Relaxed structures from a DFT study of Mn on Zn's site at the I2 stacking fault on (0001) in ZnO (P63mc)

They can include metastable forms and reference structures, such as a clean host or a free molecule. Learned potentials proposed many of the starting structures, and made any amorphous part.

A guest at one site (MnO120Zn119, net moment 5 μB), relaxed in r2SCAN:
240
Lattice="9.7068 -5.6042 0 0 11.2085 0 -1.6178 -0.934 26.0828" pbc="T T T"
Zn 3.235 -0.01 0.007
Zn 1.608 2.807 0.007
Zn 4.862 2.807 0.007
O 4.853 -2.802 1.968
O 8.088 -2.802 1.968
O -0.001 0 1.967
O 3.235 -0.005 1.981
O 6.471 0 1.967
O 1.613 2.805 1.981
O 4.858 2.805 1.981
O 8.089 2.802 1.968
O -0.001 5.605 1.968
O 3.235 5.604 1.967
O 6.471 5.605 1.968
O 1.617 8.406 1.968
Zn 6.471 -3.736 2.598
Zn 1.614 -0.936 2.603
Zn 4.856 -0.936 2.603
Zn 8.089 -0.934 2.598
Zn -0.004 1.866 2.603
Zn 3.235 1.868 2.596
Zn 6.474 1.866 2.603
Zn 1.617 4.674 2.603
Zn 4.853 4.674 2.603
Zn 8.088 4.67 2.598
Zn -0.001 7.472 2.598
Zn 3.235 7.473 2.598
O 6.471 -3.736 4.574
O 1.616 -0.935 4.578
O 4.854 -0.935 4.578
O 8.089 -0.934 4.574
O -0.002 1.868 4.578
O 3.235 1.868 4.575
O 6.472 1.868 4.578
O 1.617 4.672 4.578
O 4.853 4.672 4.578
O 8.089 4.67 4.574
O 0 7.473 4.574
O 3.235 7.473 4.574
Zn 4.853 -2.803 5.206
Zn 8.088 -2.801 5.206
Zn -0.001 0 5.207
Zn 3.235 0.001 5.203
Zn 6.472 0 5.207
Zn 1.618 2.802 5.203
Zn 4.853 2.802 5.203
Zn 8.09 2.803 5.206
Zn -0.001 5.605 5.206
Zn 3.235 5.605 5.207
Zn 6.472 5.605 5.206
Zn 1.618 8.406 5.206
O 4.853 -2.802 7.182
O 8.088 -2.802 7.182
O -0.001 0 7.183
O 3.235 0 7.18
O 6.471 0 7.183
O 1.617 2.802 7.18
O 4.853 2.802 7.18
O 8.089 2.803 7.182
O -0.001 5.605 7.182
O 3.235 5.605 7.183
O 6.471 5.605 7.182
O 1.617 8.406 7.182
Zn 6.471 -3.736 7.811
Zn 1.618 -0.934 7.81
Zn 4.852 -0.934 7.81
Zn 8.089 -0.934 7.812
Zn 0 1.869 7.81
Zn 3.235 1.868 7.81
Zn 6.471 1.869 7.81
Zn 1.617 4.67 7.81
Zn 4.853 4.67 7.81
Zn 8.089 4.67 7.812
Zn 0 7.472 7.811
Zn 3.235 7.473 7.812
O 6.471 -3.736 9.787
O 1.618 -0.934 9.787
O 4.853 -0.934 9.786
O 8.089 -0.934 9.787
O 0 1.868 9.787
O 3.235 1.868 9.786
O 6.471 1.869 9.786
O 1.617 4.67 9.786
O 4.853 4.67 9.786
O 8.089 4.671 9.787
O 0 7.472 9.787
O 3.235 7.473 9.787
Zn 4.853 -2.801 10.418
Zn 8.089 -2.802 10.418
Zn 0 0 10.418
Zn 3.235 0.001 10.418
Zn 6.471 0.001 10.417
Zn 1.618 2.802 10.418
Zn 4.853 2.802 10.417
Zn 8.089 2.802 10.418
Zn 0 5.604 10.418
Zn 3.235 5.604 10.417
Zn 6.471 5.605 10.418
Zn 1.617 8.407 10.418
O 4.852 -2.802 12.398
O 8.089 -2.802 12.398
O 0 0 12.399
O 3.235 0 12.399
O 6.47 0.001 12.398
O 1.617 2.802 12.399
O 4.853 2.802 12.398
O 8.089 2.802 12.398
O -0.001 5.604 12.398
O 3.235 5.604 12.398
O 6.471 5.605 12.398
O 1.617 8.407 12.398
Zn 8.089 -4.67 13.031
Zn 3.235 -1.868 13.031
Zn 6.471 -1.868 13.029
Zn 1.617 0.934 13.032
Zn 4.853 0.935 13.031
Zn 8.089 0.934 13.029
Zn 0 3.736 13.031
Zn 3.235 3.736 13.031
Zn 6.471 3.736 13.029
Zn 1.617 6.538 13.029
Zn 4.853 6.539 13.029
Zn 0 9.341 13.031
O 8.089 -4.669 15.012
O 3.234 -1.868 15.012
O 6.471 -1.868 15.01
O 1.617 0.934 15.013
O 4.852 0.935 15.012
O 8.088 0.934 15.01
O -0.001 3.736 15.012
O 3.235 3.736 15.012
O 6.471 3.736 15.01
O 1.617 6.538 15.01
O 4.853 6.538 15.01
O 0 9.341 15.012
Zn 6.47 -3.735 15.641
Zn 1.617 -0.933 15.645
Zn 4.853 -0.934 15.64
Zn 8.088 -0.934 15.641
Zn 0 1.868 15.644
Zn 3.235 1.868 15.644
Zn 6.471 1.869 15.641
Zn 1.617 4.671 15.64
Zn 4.854 4.671 15.641
Zn 8.088 4.67 15.64
Zn 0 7.472 15.641
Zn 3.235 7.472 15.641
O 6.469 -3.735 17.616
O 1.617 -0.933 17.622
O 4.854 -0.935 17.615
O 8.087 -0.934 17.616
O 0 1.868 17.622
O 3.234 1.868 17.622
O 6.472 1.869 17.616
O 1.617 4.672 17.615
O 4.854 4.671 17.616
O 8.087 4.67 17.615
O 0 7.471 17.616
O 3.235 7.471 17.616
Zn 8.086 -4.671 18.244
Zn 3.238 -1.87 18.244
Zn 6.471 -1.868 18.249
Zn 4.855 0.933 18.244
Zn 8.088 0.934 18.247
Zn -0.001 3.739 18.244
Zn 3.235 3.739 18.244
Zn 6.47 3.736 18.249
Zn 1.617 6.538 18.249
Zn 4.853 6.538 18.247
Zn -0.003 9.339 18.244
Zn 1.617 0.934 18.254
O 8.082 -4.673 20.219
O 3.241 -1.871 20.219
O 6.471 -1.868 20.225
O 1.617 0.934 20.235
O 4.859 0.931 20.22
O 8.088 0.934 20.223
O -0.001 3.743 20.219
O 3.235 3.743 20.219
O 6.47 3.736 20.225
O 1.617 6.539 20.225
O 4.853 6.538 20.223
O -0.007 9.337 20.219
Zn 1.617 -0.947 20.841
Zn -0.012 1.875 20.841
Zn 3.246 1.875 20.841
Zn 6.469 -3.736 20.855
Zn 4.854 -0.934 20.856
Zn 8.088 -0.932 20.855
Zn 6.473 1.868 20.855
Zn 1.617 4.671 20.856
Zn 4.854 4.672 20.855
Zn 8.088 4.67 20.856
Zn -0.001 7.471 20.855
Zn 3.236 7.471 20.855
O 6.46 -3.732 22.832
O 1.617 -0.992 22.813
O 4.85 -0.932 22.834
O 8.079 -0.927 22.832
O -0.051 1.897 22.813
O 3.285 1.897 22.813
O 6.482 1.873 22.832
O 1.617 4.667 22.834
O 4.862 4.677 22.832
O 8.091 4.672 22.834
O -0.002 7.461 22.832
O 3.237 7.461 22.832
Zn 8.072 -4.668 23.465
Zn 3.242 -1.884 23.465
Zn 6.469 -1.867 23.464
Mn 1.617 0.934 23.462
Zn 4.87 0.936 23.465
Zn 8.088 0.934 23.468
Zn -0.011 3.75 23.465
Zn 3.245 3.75 23.465
Zn 6.473 3.737 23.464
Zn 1.617 6.536 23.464
Zn 4.853 6.538 23.468
Zn -0.007 9.325 23.465
O 8.088 -4.669 25.443
O 3.234 -1.869 25.443
O 6.469 -1.867 25.442
O 4.854 0.936 25.443
O 8.089 0.934 25.445
O -0.002 3.736 25.443
O 3.237 3.736 25.443
O 6.472 3.737 25.442
O 1.617 6.537 25.442
O 4.853 6.539 25.445
O 0 9.339 25.443
O 1.617 0.934 25.501
Zn 6.47 -3.734 26.074
Zn -1.617 -0.933 26.073
Zn 4.851 -0.933 26.073
Zn 8.087 -0.934 26.074
Zn 6.472 1.87 26.074
Zn 1.617 4.669 26.073
Zn 4.855 4.671 26.074
Zn 0 7.471 26.074
Zn 3.234 7.471 26.074

A guest at one site (MnO120Zn119, net moment 5 μB), relaxed in r2SCAN:
240
Lattice="9.7068 -5.6042 0 0 11.2085 0 -1.6178 -0.934 26.0828" pbc="T T T"
O 4.854 -2.802 1.965
O 8.09 -2.802 1.965
O 0.001 0 1.965
O 3.236 0 1.965
O 6.472 0 1.965
O 1.619 2.802 1.965
O 4.854 2.802 1.964
O 8.089 2.803 1.965
O 0.001 5.605 1.965
O 3.236 5.604 1.965
O 6.472 5.604 1.965
O 1.618 8.407 1.965
Zn 6.472 -3.736 2.593
Zn 1.619 -0.934 2.595
Zn 4.854 -0.934 2.594
Zn 8.09 -0.934 2.593
Zn 0.001 1.868 2.595
Zn 3.236 1.868 2.595
Zn 6.471 1.868 2.593
Zn 1.619 4.67 2.594
Zn 4.854 4.67 2.593
Zn 8.09 4.671 2.594
Zn 0.001 7.473 2.593
Zn 3.236 7.473 2.593
O 6.473 -3.736 4.569
O 1.619 -0.934 4.571
O 4.855 -0.934 4.571
O 8.09 -0.934 4.569
O 0.001 1.868 4.571
O 3.237 1.868 4.571
O 6.472 1.868 4.569
O 1.619 4.671 4.571
O 4.854 4.67 4.569
O 8.09 4.67 4.571
O 0.001 7.473 4.569
O 3.236 7.473 4.569
Zn 4.855 -2.803 5.198
Zn 8.09 -2.802 5.2
Zn 0.001 0 5.2
Zn 3.237 0 5.2
Zn 6.473 0.001 5.198
Zn 1.619 2.803 5.2
Zn 4.855 2.803 5.2
Zn 8.09 2.802 5.198
Zn 0 5.605 5.198
Zn 3.237 5.605 5.198
Zn 6.471 5.605 5.198
Zn 1.619 8.406 5.2
O 4.855 -2.804 7.174
O 8.09 -2.802 7.176
O 0 0 7.177
O 3.237 0 7.177
O 6.475 0 7.174
O 1.619 2.803 7.177
O 4.854 2.802 7.177
O 8.089 2.8 7.174
O -0.001 5.606 7.174
O 3.238 5.606 7.174
O 6.47 5.605 7.174
O 1.619 8.406 7.176
Zn 6.473 -3.737 7.807
Zn 1.619 -0.934 7.805
Zn 4.858 -0.936 7.799
Zn 8.091 -0.934 7.807
Zn 0.001 1.868 7.805
Zn 3.237 1.868 7.805
Zn 6.472 1.867 7.807
Zn 1.619 4.674 7.799
Zn 4.853 4.67 7.807
Zn 8.087 4.668 7.799
Zn 0 7.473 7.807
Zn 3.237 7.473 7.807
O 6.476 -3.739 9.783
O 1.619 -0.933 9.783
O 4.864 -0.939 9.773
O 8.094 -0.935 9.783
O 0.003 1.867 9.783
O 3.235 1.867 9.783
O 6.469 1.865 9.783
O 1.619 4.681 9.773
O 4.85 4.669 9.783
O 8.081 4.665 9.773
O 0 7.477 9.783
O 3.238 7.477 9.783
Zn 4.859 -2.803 10.414
Zn 8.092 -2.803 10.416
Zn -0.009 -0.006 10.401
Zn 3.247 -0.006 10.401
Zn 6.475 -0.003 10.415
Zn 1.619 2.814 10.401
Zn 4.853 2.801 10.416
Zn 8.086 2.801 10.415
Zn 0.002 5.608 10.415
Zn 3.236 5.608 10.414
Zn 6.47 5.601 10.415
Zn 1.619 8.408 10.416
O 4.864 -2.809 12.396
O 8.092 -2.803 12.399
O -0.048 -0.028 12.379
O 3.285 -0.028 12.379
O 6.483 -0.005 12.396
O 4.852 2.801 12.399
O 8.08 2.795 12.396
O 1.619 2.859 12.379
O 0 5.616 12.396
O 3.237 5.616 12.396
O 6.462 5.599 12.396
O 1.619 8.409 12.399
Zn 8.072 -4.671 13.031
Zn 3.246 -1.883 13.031
Zn 6.474 -1.869 13.032
Mn 1.619 0.934 13.027
Zn 4.872 0.933 13.031
Zn 8.09 0.934 13.035
Zn 6.47 3.735 13.032
Zn -0.007 3.752 13.031
Zn 3.245 3.752 13.031
Zn 1.619 6.54 13.032
Zn 4.854 6.538 13.035
Zn -0.009 9.326 13.031
O 8.088 -4.669 15.014
O 3.236 -1.87 15.014
O 6.471 -1.868 15.014
O 4.855 0.935 15.014
O 8.089 0.934 15.017
O -0.001 3.737 15.014
O 3.237 3.737 15.014
O 6.472 3.737 15.015
O 1.618 6.537 15.015
O 4.854 6.538 15.016
O 0 9.339 15.014
O 1.618 0.934 15.071
Zn 6.47 -3.735 15.648
Zn 4.853 -0.933 15.646
Zn 8.088 -0.933 15.648
Zn 6.473 1.869 15.648
Zn 1.618 4.669 15.646
Zn 4.856 4.671 15.648
Zn 8.091 4.671 15.646
Zn 0.001 7.471 15.648
Zn 3.236 7.471 15.648
Zn 1.618 -0.944 15.659
Zn -0.009 1.873 15.659
Zn 3.245 1.873 15.659
O 6.471 -3.736 17.624
O 1.618 -0.939 17.634
O 4.854 -0.934 17.623
O 8.089 -0.933 17.624
O -0.005 1.871 17.634
O 3.241 1.871 17.634
O 6.472 1.869 17.624
O 1.618 4.671 17.623
O 4.854 4.671 17.624
O 8.089 4.67 17.623
O 0 7.472 17.624
O 3.236 7.472 17.624
Zn 1.618 0.934 18.25
Zn 8.086 -4.671 18.258
Zn 3.239 -1.869 18.258
Zn 6.472 -1.868 18.254
Zn 4.857 0.933 18.258
Zn 8.089 0.934 18.255
Zn 0 3.74 18.258
Zn 3.236 3.74 18.258
Zn 6.471 3.736 18.254
Zn 1.618 6.539 18.254
Zn 4.854 6.539 18.255
Zn -0.002 9.339 18.258
O 8.088 -4.67 20.233
O 3.237 -1.868 20.233
O 6.472 -1.868 20.23
O 1.618 0.935 20.229
O 4.855 0.934 20.233
O 8.089 0.935 20.231
O 0 3.738 20.233
O 3.236 3.738 20.233
O 6.472 3.737 20.23
O 1.618 6.539 20.23
O 4.854 6.539 20.231
O -0.001 9.34 20.233
Zn 6.471 -3.735 20.862
Zn 1.618 -0.933 20.859
Zn 4.855 -0.934 20.863
Zn 8.089 -0.933 20.862
Zn 0.001 1.868 20.859
Zn 3.235 1.868 20.859
Zn 6.472 1.869 20.862
Zn 1.618 4.672 20.863
Zn 4.855 4.671 20.862
Zn 8.089 4.67 20.863
Zn 0.001 7.472 20.862
Zn 3.236 7.472 20.862
O 6.471 -3.736 22.838
O 1.618 -0.934 22.836
O 4.854 -0.934 22.838
O 8.089 -0.933 22.838
O 0 1.868 22.836
O 3.236 1.868 22.836
O 6.472 1.869 22.837
O 1.618 4.671 22.838
O 4.854 4.671 22.837
O 8.089 4.67 22.838
O 0 7.472 22.838
O 3.236 7.472 22.838
Zn 8.09 -4.669 23.466
Zn 3.235 -1.868 23.466
Zn 6.472 -1.868 23.467
Zn 1.618 0.934 23.465
Zn 4.854 0.935 23.466
Zn 8.089 0.934 23.467
Zn 0 3.736 23.466
Zn 3.236 3.736 23.466
Zn 6.472 3.737 23.467
Zn 1.618 6.539 23.467
Zn 4.854 6.539 23.467
Zn 0.001 9.341 23.466
O 8.09 -4.67 25.442
O 3.236 -1.868 25.442
O 6.472 -1.868 25.443
O 1.618 0.934 25.442
O 4.854 0.935 25.442
O 8.09 0.934 25.443
O 0.001 3.736 25.442
O 3.236 3.736 25.442
O 6.472 3.737 25.443
O 1.618 6.539 25.443
O 4.854 6.539 25.443
O 0.001 9.341 25.442
Zn 3.236 -3.735 26.072
Zn 6.472 -3.736 26.072
Zn -1.617 -0.933 26.072
Zn 1.618 -0.933 26.072
Zn 4.854 -0.934 26.071
Zn 0.001 1.868 26.072
Zn 3.236 1.868 26.071
Zn 6.472 1.868 26.072
Zn -1.617 4.67 26.072
Zn 1.618 4.67 26.071
Zn 4.854 4.67 26.072
Zn 0.001 7.473 26.072

A guest at one site (MnO120Zn119, net moment 5 μB), relaxed in r2SCAN:
240
Lattice="9.7068 -5.6042 0 0 11.2085 0 -1.6178 -0.934 26.0828" pbc="T T T"
O 4.853 -2.802 1.962
O 8.09 -2.803 1.965
O 0 0 1.966
O 3.235 -0.001 1.965
O 6.471 0 1.963
O 1.617 2.802 1.965
O 4.853 2.802 1.962
O 8.089 2.803 1.965
O 0 5.604 1.962
O 3.236 5.604 1.963
O 6.472 5.603 1.965
O 1.618 8.407 1.965
Zn 6.471 -3.736 2.592
Zn 1.617 -0.934 2.596
Zn 4.854 -0.935 2.592
Zn 8.089 -0.934 2.592
Zn 0 1.867 2.596
Zn 3.236 1.868 2.592
Zn 6.471 1.868 2.592
Zn 1.618 4.67 2.592
Zn 4.853 4.669 2.592
Zn 8.09 4.67 2.596
Zn 0 7.471 2.592
Zn 3.236 7.472 2.592
O 6.47 -3.735 4.567
O 1.617 -0.934 4.574
O 4.855 -0.935 4.568
O 8.09 -0.933 4.568
O 0 1.867 4.574
O 3.237 1.869 4.567
O 6.47 1.868 4.568
O 1.618 4.671 4.568
O 4.853 4.669 4.568
O 8.09 4.671 4.574
O 0 7.471 4.567
O 3.237 7.472 4.568
Zn 4.853 -2.802 5.2
Zn 8.087 -2.801 5.196
Zn 0 0 5.207
Zn 3.238 0.001 5.196
Zn 6.471 0 5.199
Zn 1.62 2.804 5.196
Zn 4.854 2.802 5.2
Zn 8.089 2.799 5.196
Zn 0 5.604 5.2
Zn 3.236 5.604 5.199
Zn 6.469 5.605 5.196
Zn 1.618 8.403 5.196
O 4.852 -2.802 7.177
O 8.084 -2.799 7.171
O 0 0 7.188
O 3.241 0.003 7.171
O 6.471 0 7.174
O 1.624 2.805 7.171
O 4.855 2.803 7.177
O 8.089 2.796 7.172
O 0 5.603 7.177
O 3.236 5.604 7.174
O 6.466 5.607 7.171
O 1.618 8.4 7.171
Zn 6.47 -3.736 7.807
Zn 1.629 -0.941 7.794
Zn 4.855 -0.934 7.807
Zn 8.088 -0.933 7.807
Zn 0 1.881 7.794
Zn 3.237 1.869 7.807
Zn 6.471 1.866 7.807
Zn 1.619 4.672 7.807
Zn 4.852 4.67 7.807
Zn 8.078 4.664 7.795
Zn 0 7.471 7.807
Zn 3.236 7.471 7.807
O 6.473 -3.737 9.785
O 1.667 -0.962 9.766
O 4.864 -0.938 9.784
O 8.087 -0.923 9.784
O 0 1.925 9.766
O 3.234 1.867 9.785
O 6.463 1.861 9.784
O 8.041 4.642 9.767
O 1.62 4.681 9.783
O 4.843 4.667 9.784
O 0 7.474 9.785
O 3.244 7.465 9.784
Zn 4.855 -2.803 10.417
Zn 8.081 -2.787 10.418
Mn 0.001 0 10.421
Zn 3.253 0 10.418
Zn 6.471 0 10.422
Zn 1.626 2.817 10.418
Zn 4.853 2.802 10.417
Zn 8.081 2.788 10.418
Zn 0 5.606 10.417
Zn 3.236 5.604 10.422
Zn 6.455 5.604 10.418
Zn 1.626 8.392 10.418
O 4.852 -2.801 12.399
O 8.087 -2.802 12.401
O 3.237 0.001 12.401
O 6.471 0 12.403
O 1.62 2.802 12.401
O 4.855 2.803 12.399
O 8.09 2.8 12.401
O 0 5.603 12.399
O 3.236 5.604 12.403
O 6.47 5.606 12.401
O 1.617 8.404 12.401
O 0 0 12.462
Zn 8.08 -4.665 13.05
Zn 3.234 -1.867 13.033
Zn 6.469 -1.868 13.035
Zn 1.627 0.939 13.05
Zn 4.855 0.936 13.035
Zn 8.09 0.932 13.035
Zn 0 3.735 13.033
Zn 3.238 3.736 13.035
Zn 6.472 3.737 13.033
Zn 1.617 6.536 13.035
Zn 4.852 6.54 13.035
Zn 0 9.33 13.05
O 8.083 -4.667 15.029
O 3.234 -1.868 15.015
O 6.469 -1.868 15.016
O 1.623 0.937 15.029
O 4.855 0.935 15.016
O 8.089 0.932 15.016
O 0 3.734 15.015
O 3.237 3.737 15.016
O 6.472 3.737 15.015
O 1.617 6.536 15.016
O 4.852 6.539 15.016
O 0 9.334 15.029
Zn 4.851 -0.933 15.647
Zn 8.088 -0.937 15.647
Zn 6.473 1.869 15.647
Zn 1.618 4.668 15.647
Zn 4.855 4.671 15.647
Zn 3.233 7.473 15.647
Zn 6.466 -3.733 15.653
Zn 1.617 -0.934 15.65
Zn 0 1.867 15.65
Zn 3.241 1.871 15.653
Zn 8.089 4.67 15.65
Zn 0 7.466 15.653
O 6.469 -3.735 17.629
O 1.618 -0.935 17.627
O 4.853 -0.934 17.623
O 8.089 -0.935 17.623
O 0 1.868 17.627
O 3.237 1.869 17.629
O 6.471 1.868 17.623
O 1.618 4.669 17.623
O 4.854 4.67 17.623
O 8.088 4.67 17.627
O 0 7.47 17.629
O 3.235 7.472 17.623
Zn 8.088 -4.67 18.254
Zn 3.236 -1.869 18.255
Zn 6.47 -1.867 18.255
Zn 1.618 0.934 18.254
Zn 4.855 0.933 18.255
Zn 8.088 0.933 18.255
Zn 0 3.736 18.255
Zn 3.236 3.737 18.255
Zn 6.471 3.736 18.255
Zn 1.619 6.537 18.255
Zn 4.852 6.538 18.255
Zn 0 9.339 18.254
O 8.089 -4.67 20.231
O 3.236 -1.869 20.231
O 6.471 -1.868 20.231
O 1.618 0.934 20.231
O 4.854 0.934 20.231
O 8.089 0.933 20.231
O 0 3.736 20.231
O 3.236 3.736 20.231
O 6.471 3.736 20.231
O 1.618 6.538 20.231
O 4.853 6.538 20.231
O 0 9.34 20.231
Zn 6.471 -3.736 20.859
Zn 1.618 -0.934 20.859
Zn 4.853 -0.934 20.861
Zn 8.089 -0.934 20.861
Zn 0 1.868 20.859
Zn 3.236 1.868 20.86
Zn 6.471 1.868 20.861
Zn 1.618 4.67 20.861
Zn 4.854 4.67 20.861
Zn 8.089 4.67 20.859
Zn 0 7.472 20.859
Zn 3.235 7.472 20.861
O 6.471 -3.737 22.836
O 1.617 -0.934 22.836
O 4.853 -0.934 22.837
O 8.089 -0.934 22.837
O 0 1.868 22.836
O 3.235 1.868 22.836
O 6.471 1.868 22.837
O 1.618 4.67 22.837
O 4.854 4.67 22.837
O 8.089 4.67 22.836
O 0 7.472 22.836
O 3.236 7.472 22.837
Zn 8.089 -4.671 23.465
Zn 3.235 -1.868 23.465
Zn 6.471 -1.869 23.465
Zn 1.617 0.934 23.465
Zn 4.853 0.934 23.465
Zn 8.089 0.934 23.466
Zn 0 3.735 23.465
Zn 3.236 3.736 23.465
Zn 6.471 3.736 23.466
Zn 1.617 6.538 23.465
Zn 4.854 6.538 23.466
Zn 0 9.34 23.465
O 8.089 -4.671 25.442
O 3.235 -1.868 25.441
O 6.471 -1.869 25.441
O 1.617 0.934 25.441
O 4.854 0.934 25.441
O 8.089 0.934 25.442
O 0 3.735 25.441
O 3.236 3.736 25.441
O 6.472 3.736 25.442
O 1.617 6.538 25.441
O 4.854 6.538 25.442
O 0 9.34 25.442
Zn 6.472 -3.737 26.071
Zn -1.618 -0.934 26.072
Zn 1.617 -0.935 26.071
Zn 4.853 -0.934 26.07
Zn 0 1.867 26.071
Zn 3.235 1.868 26.069
Zn 6.471 1.868 26.071
Zn -1.618 4.67 26.069
Zn 1.618 4.67 26.07
Zn 4.854 4.67 26.071
Zn 0 7.473 26.071
Zn 3.235 7.472 26.069
